Relaxed structures: amorphous SiO2/HfO2 with an oxide layer of 50% Pr and 50% Ta

Each slab has the added oxide between SiO2 below and HfO2 above. Learned potentials melted, quenched and relaxed it. DFT then relaxed only its middle, for up to 12 steps.

A slab (Hf24O112Pr4Si24Ta4), relaxed in r2SCAN:
168
Lattice="10.5 0 0 0 10.5 0 0 0 30" pbc="T T F"
O 8.393 4.509 5.335
O 8.244 7.063 5.325
O 7.973 9.884 5.41
O 0.347 5.81 5.546
O 7.394 2.097 5.678
O 5.726 4.216 5.81
O 3.001 4.612 5.839
Si 9.213 5.822 5.862
O 9.852 1.128 6.013
Si 7.237 3.66 6.114
Si 8.248 0.815 6.186
Si 8.273 8.459 6.167
O 0.649 3.451 6.257
Si 1.443 4.853 6.35
O 4.195 2.248 6.447
Si 4.308 3.884 6.534
O 9.821 8.393 6.603
Si 0.405 1.994 6.894
O 1.873 1.411 7.144
O 1.326 9.439 7.413
Si 3.43 1.327 7.534
O 9.158 5.789 7.489
O 7.431 8.527 7.582
O 3.8 10.243 7.639
O 7.784 0.582 7.74
O 7.485 3.846 7.727
O 1.698 5.361 7.88
Si 0.031 8.687 8.006
O 4.382 4.26 8.137
O 3.086 7.684 8.201
O 10.147 2.132 8.289
Si 2.68 9.255 8.261
Si 8.338 4.94 8.585
Si 7.905 9.722 8.621
Si 1.965 6.646 8.819
O 0.535 7.417 8.877
O 3.798 1.893 9.006
O 9.495 9.501 8.95
Si 4.332 3.345 9.523
O 9.431 4.167 9.552
Si 9.629 2.556 9.708
O 7.446 5.731 9.7
O 2.395 9.823 9.749
O 6.871 9.672 9.836
O 5.848 3.117 10.082
O 8.21 1.91 10.151
O 2.501 6.534 10.383
O 4.849 7.939 10.579
O 0.233 1.942 10.687
O 3.442 3.893 10.724
Si 7.046 2.625 11.011
Si 5.83 9.229 10.996
O 4.678 10.403 11.142
Si 3.081 10.178 11.17
Si 7.668 5.52 11.312
Si 3.497 7.436 11.323
O 7.744 3.933 11.719
O 9.032 6.296 11.703
O 2.366 0.943 11.867
O 2.777 8.765 11.989
Si 0.8 1.408 12.086
O 6.603 1.575 12.157
O 6.415 6.058 12.183
O 6.647 8.915 12.314
O 3.888 6.508 12.615
O 0.068 0.101 12.715
Pr 2.666 4.17 12.812
O 0.75 2.698 13.022
Si 9.899 6.445 13.084
O 0.667 5.45 13.17
O 10.209 8.032 13.295
Si 5.33 6.151 13.37
Si 6.158 1.641 13.699
O 4.852 4.75 14.021
O 4.67 2.222 14.053
Ta 0.638 9.499 14.238
O 8.905 5.976 14.281
Pr 7.628 8.645 14.29
O 7.091 2.838 14.408
O 6.346 0.253 14.526
Pr 9.819 3.846 14.577
O 5.859 7.095 14.564
O 1.42 0.675 14.903
O 2.017 8.511 15.074
O 1.687 3.558 15.226
Ta 5.543 3.537 15.526
O 9.768 9.499 15.462
Ta 2.449 1.885 15.927
O 3.827 0.567 16.211
O 3.841 3.357 16.375
O 6.369 4.965 16.377
O 5.017 8.832 16.382
O 3.754 6.522 16.519
Ta 5.742 0.259 16.588
O 7.808 7.432 16.618
O 6.122 2.106 16.706
O 7.493 9.991 16.67
O 10.078 4.689 16.796
Hf 5.758 6.885 16.751
Hf 3.045 8.482 16.762
Pr 2.176 4.889 17.241
O 1.587 2.048 17.531
Hf 9.138 9.327 17.461
Hf 8.99 6.085 17.621
O 10.424 7.562 17.593
O 2.002 9.77 17.85
O 9.927 0.39 18.274
O 5.585 0.109 18.463
O 2.4 7.27 18.56
O 7.254 5.807 18.75
O 5.281 7.563 18.708
O 4.469 4.206 19
Hf 1.244 0.588 19.051
O 8.657 8.292 19.223
O 1.683 4.112 19.423
O 8.213 3.427 19.472
O 10.015 5.735 19.506
Hf 0.558 7.521 19.575
O 3.139 1.455 19.794
Hf 6.373 4.202 19.81
Hf 10.055 3.704 20.027
Hf 6.983 7.553 19.974
Hf 4.807 0.279 20.195
Hf 3.8 7.405 20.155
Hf 3.294 3.363 20.29
O 3.478 9.288 20.256
O 0.668 9.459 20.323
O 0.633 2.07 20.638
O 5.538 2.36 20.577
O 5.515 5.927 20.676
O 1.973 6.557 20.861
O 6.045 9.11 20.944
O 7.673 6.673 21.665
O 10.058 7.561 21.788
O 9.567 3.749 21.995
O 4.306 4.001 22.194
O 6.937 0.62 22.303
O 9.644 0.724 22.332
O 6.835 4.067 22.313
O 4.374 7.471 22.318
Hf 0.232 9.531 22.268
O 4.324 0.622 22.354
O 1.552 4.094 22.537
Hf 0.883 6.09 22.52
Hf 5.814 2.348 22.69
Hf 5.92 5.881 22.72
Hf 0.482 2.292 22.797
O 1.624 0.435 22.861
Hf 5.721 9.561 23.032
O 1.646 8.039 23.067
Hf 8.495 7.303 23.391
O 6.519 7.83 23.521
Hf 8.406 3.995 23.715
O 9.799 5.727 23.727
Hf 3.1 4.097 23.839
O 9.234 9.202 23.83
Hf 8.274 0.681 23.868
Hf 3.2 0.817 24
Hf 3.34 7.444 23.976
O 4.447 2.418 24.23
O 7.168 2.434 24.198
O 4.525 5.709 24.239
O 7.369 5.669 24.217
O 9.643 2.351 24.349
O 2.071 5.852 24.281
O 1.969 2.427 24.402
O 3.901 9.399 24.425
O 6.658 10.238 24.607

A slab (Hf24O112Pr4Si24Ta4), relaxed in r2SCAN:
168
Lattice="10.5 0 0 0 10.5 0 0 0 29" pbc="T T F"
O 4.413 2.258 5
O 3.94 5.146 5.05
O 2.058 3.404 5.189
O 4.41 7.723 5.304
O 5.436 10.142 5.392
O 2.868 0.084 5.461
Si 3.628 3.621 5.534
O 1.858 6.798 5.46
O 9.622 7.086 5.508
Si 4.308 0.776 5.749
O 0.536 1.276 5.698
O 7.02 7.79 5.666
Si 3.434 6.524 5.786
O 0.703 9.109 5.879
O 10.113 3.799 6.03
Si 5.616 8.594 5.955
Si 0.883 2.815 6.118
O 7.891 5.193 6.139
Si 0.564 7.515 6.136
Si 1.424 10.497 6.197
Si 8.194 6.815 6.26
Si 8.693 3.921 6.803
O 8.135 2.381 6.851
O 3.928 3.719 7.123
O 4.317 1.161 7.341
O 3.536 6.479 7.396
O 1.507 2.741 7.635
O 5.439 8.671 7.572
O 0.491 7.145 7.733
O 1.609 0.13 7.819
O 8.406 7.182 7.84
O 6.822 0.281 7.869
Si 7.302 1.797 8.135
Si 4.563 2.6 8.078
O 6.127 2.892 8.175
O 8.848 4.271 8.364
Si 1.221 1.483 8.622
Si 6.03 9.64 8.723
Si 9.74 7.282 8.779
Si 3.06 6.309 8.971
O 2.649 4.764 9.296
O 10.367 1.051 9.425
O 8.021 1.839 9.547
O 1.835 7.253 9.565
O 4.345 2.525 9.679
O 9.653 8.567 9.708
O 7.056 8.876 9.717
O 5.178 0.043 9.8
O 2.038 2.127 9.86
Si 9.352 4.544 9.857
O 9.633 6.141 9.967
O 4.07 6.984 10.117
O 0.285 3.92 10.217
Si 1.914 3.699 10.296
Si 4.935 1.396 10.699
Si 8.351 8.869 10.671
O 8.129 4.106 10.848
Si 2.749 7.765 10.848
O 2.84 9.387 10.844
Si 10.073 0.848 11.036
Si 7.817 2.499 11.011
O 8.955 10.207 11.303
O 6.306 2.024 11.418
O 0.994 0.587 11.774
O 3.79 1.098 11.791
O 9.188 2.028 11.782
O 2.46 3.838 11.785
Si 2.546 0.05 11.935
O 8.1 7.819 11.891
O 2.076 7.252 12.179
Pr 10.391 6.762 12.59
Si 2.047 4.275 13.312
O 0.525 4.755 13.322
O 2.646 10.004 13.443
O 7.295 9.912 13.517
Ta 7.222 8.109 13.745
O 0.124 8.827 13.8
O 3.106 5.288 13.926
O 5.561 7.397 13.897
O 2.179 2.854 14.242
O 8.646 6.893 14.325
Ta 1.444 9.577 14.848
O 8.088 2.475 15.016
Pr 8.813 0.268 15.07
O 0.605 0.675 15.228
O 5.04 2.235 15.204
Pr 4.204 6.375 15.466
Ta 3.176 2.324 15.712
O 7.453 8.586 15.774
O 2.631 8.35 15.919
O 3.174 0.44 16.03
Ta 6.656 2.539 16.125
O 10.483 5.865 16.133
O 6.526 4.491 16.19
Hf 9.184 7.238 16.238
O 3.651 4.118 16.337
O 10.464 8.835 16.363
O 6.931 0.68 16.636
Pr 10.477 3.896 17.141
O 5.053 8.162 17.285
O 2.1 2.554 17.453
Hf 3.377 9.46 17.478
Hf 6.644 9.351 17.591
O 9.266 0.765 17.696
O 8.323 6.067 17.791
O 8.082 3.131 17.994
O 4.978 0.03 18.145
Hf 6.8 4.721 18.146
O 1.694 5.235 18.144
O 4.948 5.694 18.057
O 8.539 8.614 18.085
Hf 10.346 9.675 18.214
O 1.689 10.425 18.163
O 5.456 3.013 18.255
Hf 3.425 4.24 18.347
O 3.046 8.011 19.024
O 0.036 2.822 19.303
Hf 8.809 1.728 19.387
Hf 4.867 7.151 19.445
O 0.038 8.049 19.395
Hf 5.002 1.465 19.54
Hf 1.682 1.576 19.452
O 6.586 8.207 19.464
Hf 1.474 6.627 19.567
Hf 8.556 7.11 19.558
O 3.305 2.819 19.738
O 6.937 0.81 19.873
O 10.313 0.353 20.01
O 6.905 5.647 19.986
O 3.368 5.652 20.046
O 10.18 5.702 20.024
O 3.332 0.36 20.072
O 1.577 1.613 21.639
O 5.078 1.611 21.637
O 8.579 1.611 21.637
O 1.577 6.864 21.647
O 5.077 6.862 21.642
O 8.582 6.861 21.645
O 1.58 4.338 21.839
O 5.078 4.337 21.838
O 8.581 4.336 21.837
O 1.58 9.586 21.836
O 5.08 9.585 21.834
O 8.584 9.584 21.837
Hf 3.33 0.201 22.122
Hf 6.832 0.199 22.121
Hf 10.331 0.201 22.124
Hf 6.831 5.45 22.128
Hf 3.329 5.452 22.13
Hf 10.33 5.452 22.131
Hf 1.579 2.864 23.225
Hf 5.079 2.862 23.223
Hf 8.58 2.862 23.223
Hf 1.58 8.117 23.229
Hf 5.08 8.115 23.226
Hf 8.582 8.114 23.228
O 3.332 1.569 23.593
O 6.83 1.57 23.591
O 10.327 1.568 23.596
O 3.335 6.821 23.602
O 6.827 6.822 23.596
O 10.328 6.819 23.605
O 3.329 9.263 23.649
O 6.832 9.262 23.648
O 3.328 4.01 23.653
O 6.83 4.01 23.651
O 10.33 4.009 23.653
O 10.332 9.261 23.652

A slab (Hf24O112Pr4Si24Ta4), relaxed in r2SCAN:
168
Lattice="10.5 0 0 0 10.5 0 0 0 30" pbc="T T F"
O 0.461 9.756 5.345
O 0.655 1.933 5.45
O 9.621 7.134 5.54
O 3.019 0.403 5.778
O 9.746 4.379 5.844
Si 1.363 0.512 5.954
Si 9.87 8.713 6.039
O 8.379 9.39 6.028
Si 10.28 2.947 6.435
Si 9.252 5.818 6.488
O 5.738 10.232 6.458
Si 4.124 10.233 6.835
O 7.651 5.815 6.894
O 3.642 8.702 6.896
O 8.962 2.128 6.973
O 4.944 6.432 6.972
Si 7.14 9.61 7.086
O 2.16 6.698 7.435
O 0.056 8.493 7.491
O 1.25 0.537 7.571
Si 3.674 7.267 7.607
Si 6.43 6.566 7.686
O 6.796 8.162 7.749
O 0.745 3.134 7.751
O 10.139 5.967 7.844
Si 0.728 7.141 8.087
O 7.773 0.113 8.199
O 4.055 0.388 8.329
Si 8.644 1.46 8.425
Si 0.999 1.764 8.607
O 6.143 5.999 9.208
O 3.961 7.389 9.202
O 10.05 1.355 9.265
O 7.685 2.462 9.261
O 2.244 1.907 9.6
Si 3.311 0.663 9.719
O 0.909 7.076 9.669
O 2.514 9.825 10.124
Si 4.957 6.543 10.171
O 4.07 5.248 10.678
Si 7.381 2.838 10.798
O 4.302 1.099 10.912
O 5.835 3.319 10.871
O 8.489 3.92 11.294
Pr 1.656 5.71 11.255
O 5.484 7.2 11.559
Si 2.102 9.308 11.613
O 7.503 1.523 11.73
Si 4.737 4.111 11.747
O 2.313 7.773 11.849
O 0.663 10.04 11.925
O 8.493 9.664 12.124
O 5.842 9.932 12.079
Si 4.52 0.337 12.337
O 0.418 3.512 12.442
O 3.397 3.537 12.374
Si 7.255 0.126 12.475
Si 9.429 4.107 12.621
O 3.097 10.136 12.654
O 5.666 4.92 12.812
O 9.735 5.737 12.816
Si 9.926 9.642 12.879
Si 5.55 6.517 13.063
O 10.227 8.154 13.347
O 4.752 1.251 13.649
O 1.557 6.241 13.733
Pr 2.054 2.3 13.817
O 8.517 3.687 13.87
O 4.157 6.686 13.864
Si 10.481 6.705 13.885
O 6.754 7.013 14
O 7.097 0.379 14.088
O 9.822 0.103 14.166
Si 2.801 6.818 14.705
Si 5.698 0.914 15.093
O 2.622 8.372 15.097
O 6.017 2.463 15.487
O 0.751 3.28 15.499
O 10.252 6.645 15.479
O 1.653 0.684 15.631
Hf 7.734 3.464 15.621
O 8.433 8.515 15.689
Ta 8.663 0.11 15.752
O 4.484 0.031 15.869
Ta 7.101 7.115 15.938
O 2.658 5.801 15.954
O 8.843 1.899 16.053
O 3.247 2.739 16.179
O 6.8 0.186 16.323
O 6.634 5.201 16.296
Ta 2.675 9.733 16.462
Hf 0.671 5.058 16.569
O 5.747 8.039 16.586
O 9.166 4.491 16.739
Ta 1.598 2.243 17.011
Hf 9.88 8.035 17.314
O 1.244 8.873 17.314
O 9.6 10.117 17.283
Pr 4.272 4.455 17.411
O 8.127 6.927 17.655
O 1.782 4.001 17.818
Hf 5.667 9.88 17.84
O 3.734 8.977 17.902
O 2.399 0.807 18.059
O 0.284 6.287 18.12
O 7.1 3.097 18.288
Hf 7.959 4.886 18.354
O 4.984 1.093 18.525
O 0.164 2.119 18.494
O 3.414 6.159 18.923
O 7.318 10.456 18.952
O 6.367 5.687 19.212
O 10.01 8.319 19.311
O 5.565 8.647 19.534
Pr 0.476 10.389 19.453
O 3.766 3.456 19.558
Hf 6.907 1.65 19.706
O 9.331 4.672 19.751
Hf 3.546 8.105 19.831
Hf 3.515 1.35 19.942
Hf 10.473 6.474 20.139
O 2.743 9.907 20.168
Hf 10.448 3.055 20.307
Hf 6.671 7.223 20.35
O 1.238 4.662 20.555
Hf 3.165 5.063 20.562
O 8.753 1.872 20.697
O 1.558 1.781 20.781
O 1.842 7.097 20.792
O 5.247 1.534 20.914
O 8.582 6.894 20.868
O 4.8 6.736 20.965
O 3.357 3.134 22.496
O 6.859 3.135 22.497
O 10.36 3.132 22.499
O 3.361 8.384 22.494
O 6.863 8.385 22.494
O 10.363 8.385 22.493
O 3.36 0.607 22.689
O 6.862 0.609 22.691
O 10.36 0.606 22.693
O 3.361 5.857 22.692
O 6.858 5.857 22.691
O 10.357 5.857 22.693
Hf 1.609 1.721 22.981
Hf 5.111 1.722 22.979
Hf 8.611 1.722 22.982
Hf 1.609 6.971 22.977
Hf 5.11 6.972 22.978
Hf 8.607 6.971 22.979
Hf 3.359 4.385 24.081
Hf 6.857 4.385 24.081
Hf 10.358 4.385 24.083
Hf 3.36 9.635 24.079
Hf 6.861 9.636 24.079
Hf 10.36 9.633 24.08
O 1.609 8.339 24.448
O 5.112 8.341 24.449
O 1.61 0.28 24.506
O 5.109 0.281 24.503
O 8.609 0.282 24.508
O 1.61 3.089 24.454
O 5.109 3.088 24.451
O 8.611 3.09 24.454
O 1.609 5.53 24.504
O 5.109 5.531 24.506
O 8.606 5.531 24.507
O 8.61 8.34 24.45

A slab (Hf24O112Pr4Si24Ta4), relaxed in r2SCAN:
168
Lattice="10.5 0 0 0 10.5 0 0 0 30" pbc="T T F"
O 3.448 8.718 5.353
O 0.634 7.739 5.508
O 6.03 9.548 5.483
O 8.596 8.468 5.841
O 4.009 0.845 5.949
O 7.993 0.663 6.114
Si 2.166 7.961 6.079
Si 4.506 9.771 6.064
O 9.42 3.087 6.233
O 9.349 5.873 6.324
O 2.666 6.396 6.305
Si 7.485 9.611 6.256
O 3.148 3.468 6.417
Si 9.773 7.464 6.397
O 10.472 0.589 6.499
Si 9.185 1.55 6.793
Si 3.411 1.947 7.012
Si 9.834 4.478 7.038
Si 2.521 4.906 7.013
O 0.948 4.583 7.187
O 1.863 9.152 7.193
Si 1.078 0.036 7.555
O 2.069 1.305 7.67
O 4.611 9.432 7.662
O 7.209 9.273 7.819
O 10.144 7.732 7.974
O 4.399 2.02 8.309
O 8.902 1.745 8.393
O 3.348 5.159 8.37
O 9.188 4.302 8.527
Si 5.838 8.989 8.617
O 0.243 10.16 8.895
O 5.655 7.423 9.005
Si 10.38 8.619 9.316
Si 9.175 2.938 9.47
Si 3.913 2.132 9.869
Si 3.732 5.075 9.916
O 5.887 9.773 10.031
O 1.076 7.862 10.096
O 0.025 2.399 10.24
O 2.562 1.354 10.326
O 3.443 3.589 10.345
O 9.142 8.626 10.337
O 5.261 5.347 10.362
Si 5.911 6.795 10.489
O 8.024 3.299 10.553
O 5.277 1.827 10.665
O 2.843 6.103 10.737
O 7.459 6.75 10.931
Si 1.246 1.852 11.219
Si 1.456 6.756 11.184
O 0.364 5.568 11.388
O 5.147 7.821 11.574
Si 8.399 7.93 11.597
Si 5.869 9.3 11.587
O 1.437 3.235 12.145
Si 5.639 1.548 12.202
Si 7.794 3.359 12.177
O 7.353 9.062 12.177
O 1.204 0.756 12.377
O 7.208 1.836 12.5
Si 0.308 4.369 12.505
O 5.231 10.487 12.469
O 1.868 7.508 12.572
O 9.302 3.722 12.723
O 6.645 4.272 12.89
O 9.228 7.466 12.866
O 4.633 2.391 13.153
O 4.202 5.764 13.801
O 0.728 4.939 13.943
Ta 3.158 7.272 13.899
Pr 2.565 1.428 14.141
O 4.099 8.886 14.206
Ta 5.174 3.987 14.337
O 9.157 10.344 14.831
Pr 8.556 8.043 14.944
O 0.459 2.046 15.036
O 3.572 3.47 15.193
O 6.316 2.844 15.342
O 2.14 7.208 15.409
O 6.505 9.389 15.416
Hf 10.375 4.092 15.532
Si 10.393 0.588 15.564
Si 4.9 9.36 15.602
O 1.288 10.172 15.604
O 8.735 5.471 15.733
O 5.771 5.161 15.864
O 4.312 0.373 15.98
O 8.674 2.998 16.005
Pr 7.386 0.97 16.375
Ta 7.381 4.299 16.579
O 4.419 8.244 16.646
O 1.169 4.502 16.833
O 10.126 8.14 16.77
Hf 1.586 8.549 16.882
O 9.665 0.808 17.017
Pr 3.38 4.925 17.251
Hf 3.613 1.013 17.94
O 1.729 1.635 17.867
O 6.921 2.883 17.985
O 2.557 7.086 18.135
O 7.725 5.353 18.178
O 2.845 9.622 18.205
O 4.197 2.909 18.353
O 7.949 9.268 18.506
O 0.181 6.431 18.616
O 5.183 6.356 18.638
O 0.492 9.755 18.618
O 5.356 10.154 18.576
O 9.673 3.319 18.718
Hf 4.411 8.196 18.73
Hf 10.433 1.456 18.75
Hf 9.624 8.262 18.803
Ta 9.514 5.092 19.357
O 8.325 1.087 19.714
O 2.853 4.751 19.766
O 8.539 6.935 19.893
Hf 6.828 10.068 19.947
O 3.235 1.072 20.03
Hf 7.256 2.759 19.977
Hf 6.679 6.134 19.956
Hf 1.811 6.502 20.022
Hf 1.919 9.907 20.146
Hf 3.786 3.095 20.285
O 3.125 8.153 20.36
O 5.961 8.161 20.398
O 5.561 4.296 20.524
O 0.503 8.174 20.546
O 0.579 0.961 20.581
O 5.848 1.378 20.565
O 8.103 4.53 20.555
O 0.395 4.92 20.619
O 1.781 2.886 22.21
O 7.031 2.876 22.211
O 1.783 6.375 22.205
O 7.033 6.378 22.208
O 1.783 9.878 22.209
O 7.034 9.872 22.21
O 4.506 2.876 22.404
O 9.754 2.881 22.401
O 4.508 6.376 22.401
O 9.757 6.378 22.398
O 4.507 9.875 22.401
O 9.759 9.881 22.404
Hf 0.371 1.131 22.694
Hf 5.622 1.125 22.695
Hf 0.374 4.63 22.691
Hf 5.623 4.627 22.694
Hf 0.374 8.127 22.689
Hf 5.626 8.125 22.694
Hf 3.037 2.877 23.793
Hf 8.288 2.878 23.794
Hf 3.038 6.375 23.79
Hf 8.291 6.376 23.791
Hf 3.039 9.874 23.792
Hf 8.289 9.876 23.793
O 1.745 1.133 24.163
O 4.185 1.124 24.217
O 6.994 1.127 24.164
O 9.435 1.129 24.219
O 1.746 4.633 24.167
O 4.188 4.626 24.218
O 6.997 4.63 24.164
O 9.438 4.628 24.217
O 1.747 8.127 24.161
O 4.187 8.125 24.218
O 6.998 8.127 24.168
O 9.439 8.126 24.214

A slab (Hf24O112Pr4Si24Ta4), relaxed in r2SCAN:
168
Lattice="10.5 0 0 0 10.5 0 0 0 30" pbc="T T F"
O 0.962 0.732 5.543
O 6.463 9.793 5.489
O 8.982 10.395 5.55
O 8.366 7.775 5.727
O 3.79 0.089 5.771
O 9.45 2.54 5.791
O 7.145 3.904 5.87
O 9.337 5.275 6.1
Si 7.912 9.303 6.068
Si 9.97 1.032 6.15
O 4.889 5.607 6.173
O 4.597 8.189 6.217
Si 5.062 9.721 6.327
Si 2.286 0.317 6.407
O 4.737 3.018 6.413
Si 8.681 3.822 6.438
Si 5.747 4.28 6.605
Si 9.066 6.73 6.782
Si 4.341 6.861 7.078
O 0.046 7.358 7.112
O 1.889 9.407 7.118
O 2.49 1.681 7.28
O 2.732 6.909 7.423
Si 3.699 2.698 7.603
Si 1.471 7.931 7.676
O 7.829 9.237 7.702
O 9.979 0.842 7.766
O 5.452 10.163 7.866
O 8.011 6.479 8.041
O 8.748 3.639 8.058
O 3.157 4.156 8.143
O 6.177 4.528 8.156
O 5.326 6.929 8.388
O 4.516 2.015 8.822
O 0.675 4.201 8.782
Si 6.609 5.971 8.762
Si 6.807 9.943 8.756
O 7.711 0.709 9.249
Si 9.34 0.861 9.26
O 1.227 8.213 9.276
Si 9.724 3.771 9.374
Si 2.162 4.224 9.381
O 9.712 2.26 9.995
O 6.279 9.156 10.072
O 10.016 10.132 10.091
O 2.652 5.527 10.197
Si 3.922 2.18 10.33
O 2.43 2.902 10.271
O 6.848 5.755 10.325
O 9.417 7.466 10.278
Si 0.07 8.641 10.331
O 9.52 4.833 10.595
O 4.948 3.298 10.962
O 3.743 0.946 11.277
Si 6.149 9.036 11.675
Si 2.649 5.766 11.787
Ta 9.955 6.363 11.765
Si 6.848 6.021 11.901
O 0.454 8.288 11.893
O 3.281 7.211 12.023
O 6.254 7.482 12.094
O 1.115 5.551 12.206
O 7.35 9.918 12.259
Si 4.868 3.844 12.454
O 4.736 9.364 12.45
O 8.293 6.054 12.634
O 3.51 4.72 12.692
O 6.129 4.826 12.704
Si 3.844 8.178 13.184
Pr 3.098 0.835 13.448
O 8.654 1.379 13.428
O 4.844 2.708 13.59
O 0.676 0.371 13.666
Si 7.968 10.413 13.672
O 2.572 8.972 13.831
O 1.658 2.812 13.901
O 10.235 6.866 13.883
O 9.396 3.884 14.017
Ta 10.427 2.15 14.087
Hf 0.478 8.873 14.188
O 4.663 7.468 14.346
O 8.961 9.293 14.286
O 6.835 0.117 14.791
Pr 6.882 2.612 14.946
Ta 9.343 5.55 15.019
Pr 3.409 3.975 15.435
O 7.892 6.53 15.672
O 3.5 1.569 15.757
O 5.619 4.407 15.774
O 10.113 1.982 15.861
O 2.618 6.173 15.872
O 0.717 8.97 16.108
O 0.14 5.562 16.24
Hf 3.962 7.62 16.255
Pr 7.363 8.763 16.383
O 4.17 9.608 16.387
O 8.283 4.065 16.49
Si 3.536 0.495 16.946
O 6.595 1.717 16.999
O 5.674 7.096 17.02
Hf 6.713 5.325 17.28
Hf 9.429 2.742 17.638
O 3.094 4.351 17.742
Hf 1.619 5.87 17.688
O 2.136 0.31 17.771
O 8.905 8.86 17.956
O 2.996 7.437 18.067
Hf 0.466 9.447 18.067
O 0.269 4.027 18.208
O 9.926 0.797 18.252
O 4.392 0.998 18.279
O 5.712 4.001 18.573
O 7.814 6.345 18.619
O 0.398 7.378 18.553
Ta 6.165 1.997 18.788
O 8.013 2.614 19.051
O 6.893 0.404 19.544
Hf 3.861 4.2 19.642
Hf 9.152 7.347 19.619
O 2.074 5.45 19.756
O 1.86 9.428 19.811
Hf 3.057 0.63 19.895
O 2.289 2.608 19.933
Hf 8.806 0.676 19.974
Hf 3.222 7.779 20.034
Hf 0.72 3.973 20.154
O 4.803 2.33 20.343
O 9.657 9.356 20.348
O 4.468 6.014 20.369
O 4.346 9.373 20.355
O 10.057 2.308 20.484
O 10.001 5.709 20.463
O 3.31 0.605 22.076
O 8.563 0.611 22.062
O 3.311 4.095 22.083
O 8.563 4.107 22.062
O 3.313 7.593 22.076
O 8.565 7.605 22.059
O 0.588 0.607 22.272
O 5.833 0.607 22.26
O 0.589 4.105 22.275
O 5.835 4.105 22.265
O 0.591 7.607 22.267
O 5.837 7.603 22.256
Hf 4.716 2.355 22.562
Hf 9.972 2.357 22.554
Hf 4.718 5.853 22.561
Hf 9.974 5.857 22.55
Hf 4.72 9.353 22.553
Hf 9.975 9.357 22.551
Hf 7.304 0.607 23.645
Hf 7.307 4.107 23.647
Hf 7.306 7.606 23.642
Hf 2.056 0.603 23.663
Hf 2.054 4.102 23.667
Hf 2.055 7.602 23.661
O 3.347 2.347 24.04
O 8.594 2.361 24.019
O 3.346 5.851 24.035
O 8.595 5.861 24.014
O 3.347 9.348 24.024
O 8.594 9.357 24.012
O 0.903 2.354 24.091
O 6.155 2.357 24.081
O 0.903 5.857 24.087
O 6.156 5.86 24.081
O 0.904 9.354 24.088
O 6.155 9.357 24.075
